Relaxed point defects in Ni2TiSn (Fm-3m)

Each is one defect in a periodic cell, named by the atoms that it adds and removes. Nearby atoms may have rearranged, and its site needn't be the most stable one. Unless it was free, the lattice is the bulk crystal's, which may come from another functional.

One Ni vacancy (Ni31Sn16Ti16), relaxed in PBEsol:
63
Lattice="-6.0388 6.0388 -6.0388 6.0388 6.0388 -6.0388 6.0388 -6.0388 -6.0388" pbc="T T T"
Ni 4.52 4.52 -16.558
Sn 3.02 3.02 -15.073
Ni 4.598 4.598 -13.656
Ni 7.5 4.52 -13.578
Ni 4.52 7.5 -13.578
Ti 0.003 0.003 -12.075
Ti 3.017 3.017 -12.075
Sn 6.014 3.02 -12.078
Sn 3.02 6.014 -12.078
Ti 6.034 6.034 -12.074
Sn 2.954 0.065 -12.012
Sn 0.065 2.954 -12.012
Ni 4.533 1.51 -10.568
Ni 7.549 1.51 -10.568
Ni 10.564 1.51 -10.568
Ni 1.51 4.533 -10.568
Ni 1.51 7.549 -10.568
Ni 1.51 10.564 -10.568
Ni 4.538 4.538 -10.52
Sn 3.02 -2.995 -9.058
Ti 3.017 0.003 -9.061
Sn 6.014 0 -9.058
Ti 9.055 -0.004 -9.054
Sn 0.065 0.065 -9.123
Sn -2.995 3.02 -9.058
Ti 0.003 3.017 -9.061
Sn 2.954 2.954 -9.123
Ti 6.042 3.024 -9.054
Sn 0 6.014 -9.058
Ti 3.024 6.042 -9.054
Ti -0.004 9.055 -9.054
Ni 4.52 -4.481 -7.558
Ni 7.5 -1.501 -7.558
Ni -4.481 4.52 -7.558
Ni 4.46 4.46 -7.617
Ni -1.501 7.5 -7.558
Ni 4.598 -1.579 -7.48
Ni 1.51 1.51 -7.544
Ni 7.549 1.51 -7.549
Ni 4.538 1.558 -7.539
Ni 1.558 4.538 -7.539
Ni -1.579 4.598 -7.48
Ni 1.51 7.549 -7.549
Sn 3.02 0 -6.063
Sn 0 3.02 -6.063
Ti 3.016 -3.015 -6.043
Ti 6.034 0.003 -6.043
Ti -3.015 3.016 -6.043
Ti 3.024 3.024 -6.036
Sn 6.039 3.044 -6.039
Ti 0.003 6.034 -6.043
Sn 3.044 6.039 -6.039
Ni 4.52 -1.501 -4.578
Ni -1.501 4.52 -4.578
Ni 1.51 -1.51 -4.529
Ni -1.51 1.51 -4.529
Ni 1.51 1.51 -4.529
Ni 4.529 1.51 -4.529
Ni 1.51 4.529 -4.529
Sn 0 0 -2.995
Ti 3.024 -0.004 -3.023
Ti -0.004 3.024 -3.023
Ni 1.51 1.51 -1.514

One Ti vacancy (Ni32Sn16Ti15), relaxed in PBEsol:
63
Lattice="-6.0388 6.0388 -6.0388 6.0388 6.0388 -6.0388 6.0388 -6.0388 -6.0388" pbc="T T T"
Ni 4.457 4.458 -16.477
Sn 3.047 3.048 -15.071
Ti 6.066 3.027 -15.047
Ti 3.026 6.067 -15.047
Ni 1.638 1.64 -13.658
Ni 4.626 4.627 -13.633
Ni 4.483 1.47 -13.49
Ni 7.65 1.467 -13.487
Ni 1.469 4.484 -13.49
Ni 1.466 7.651 -13.487
Sn 2.841 0.029 -12.049
Ti 6.065 0.029 -12.049
Sn 9.297 0.03 -12.048
Sn 0.028 2.842 -12.049
Sn 6.067 3.049 -12.049
Ti 3.068 3.069 -12.049
Ti 0.028 6.066 -12.049
Sn 3.047 6.068 -12.049
Sn 0.029 9.298 -12.048
Ni 4.483 -1.412 -10.607
Ni 7.65 -1.409 -10.611
Ni 4.484 1.47 -10.608
Ni 7.65 1.467 -10.611
Ni -1.413 4.484 -10.607
Ni 1.469 4.485 -10.608
Ni -1.41 7.651 -10.611
Ni 1.466 7.651 -10.611
Ni 4.629 4.63 -10.465
Ni 1.638 -1.58 -10.438
Ni -1.581 1.64 -10.438
Ni 1.637 1.638 -10.44
Sn 0.028 0.029 -9.236
Ti 6.066 -2.969 -9.05
Ti -2.97 6.067 -9.05
Sn 3.047 -2.993 -9.03
Ti 3.068 0.029 -9.009
Sn 6.067 0.029 -9.029
Sn -2.994 3.048 -9.03
Sn 3.048 3.049 -9.029
Ti 6.066 3.028 -9.05
Ti 0.028 3.069 -9.009
Sn 0.028 6.068 -9.029
Ti 3.027 6.067 -9.05
Ni 4.457 -4.399 -7.62
Ni 1.469 -1.412 -7.594
Ni -1.413 1.47 -7.594
Ni 1.469 1.47 -7.593
Ni -4.4 4.458 -7.62
Ni 4.458 4.459 -7.619
Ni 4.626 -1.555 -7.451
Ni -1.556 4.627 -7.451
Ni 4.629 1.612 -7.448
Ni 1.611 4.63 -7.448
Ti 3.026 -2.969 -6.011
Ti 0.028 0.029 -6.012
Sn 3.047 0.029 -6.01
Ti -2.97 3.027 -6.011
Sn 0.028 3.049 -6.01
Ti 3.027 3.028 -6.011
Ni 1.466 -1.409 -4.427
Ni -1.41 1.467 -4.427
Ni 1.466 1.467 -4.427
Sn 0.029 0.03 -2.78

One Sn vacancy (Ni32Sn15Ti16), relaxed in PBEsol:
63
Lattice="-6.0388 6.0388 -6.0388 6.0388 6.0388 -6.0388 6.0388 -6.0388 -6.0388" pbc="T T T"
Ni 4.567 4.564 -16.586
Ni 4.602 4.599 -13.691
Ni 7.475 1.61 -13.513
Ni 7.51 4.505 -13.549
Ni 1.613 7.471 -13.513
Ni 4.509 7.507 -13.549
Ti 3.019 3.016 -12.105
Ti 9.058 3.016 -12.077
Ti 6.038 6.035 -12.077
Ti 3.019 9.055 -12.077
Sn 2.941 0.082 -11.992
Sn 0.085 2.937 -11.992
Sn 5.953 3.094 -11.992
Sn 3.097 5.95 -11.992
Ni 10.463 1.433 -10.641
Ni 4.523 1.512 -10.561
Ni 7.568 1.468 -10.605
Ni 1.515 4.52 -10.561
Ni 1.471 7.565 -10.605
Ni 1.436 10.46 -10.641
Ni 7.475 -1.44 -10.463
Ni -1.437 7.471 -10.463
Ni 2.111 2.108 -9.966
Ni 3.927 3.924 -9.966
Ti 3.019 -0.031 -9.058
Ti 9.058 -0.004 -9.058
Sn 0.085 0.082 -9.136
Ti -0.028 3.016 -9.058
Ti 6.066 3.016 -9.058
Sn 9.058 3.016 -9.058
Sn 5.953 5.95 -9.136
Ti 3.019 6.063 -9.058
Ti 0 9.055 -9.058
Sn 3.019 9.055 -9.058
Sn 5.953 0.082 -8.979
Sn 0.085 5.95 -8.979
Ni 3.927 2.108 -8.149
Ni 2.111 3.924 -8.149
Ni 7.51 -1.475 -7.568
Ni 1.515 1.512 -7.554
Ni 4.523 4.52 -7.554
Ni -1.472 7.507 -7.568
Ni 4.567 -4.513 -7.51
Ni 4.602 -1.618 -7.474
Ni -4.51 4.564 -7.51
Ni -1.614 4.599 -7.474
Sn 3.097 0.082 -6.124
Sn 5.953 2.937 -6.124
Sn 0.085 3.094 -6.124
Sn 2.941 5.95 -6.124
Ti 6.038 -0.004 -6.038
Ti 3.019 3.016 -6.01
Ti 0 6.035 -6.038
Ti 6.038 6.035 -6.038
Ni 4.509 -1.475 -4.566
Ni 1.613 -1.44 -4.602
Ni -1.437 1.61 -4.602
Ni -1.472 4.505 -4.566
Ni 1.471 1.468 -4.508
Ti 3.019 -0.004 -3.019
Ti 0 3.016 -3.019
Sn 3.019 3.016 -3.019
Ni 1.436 1.433 -1.613
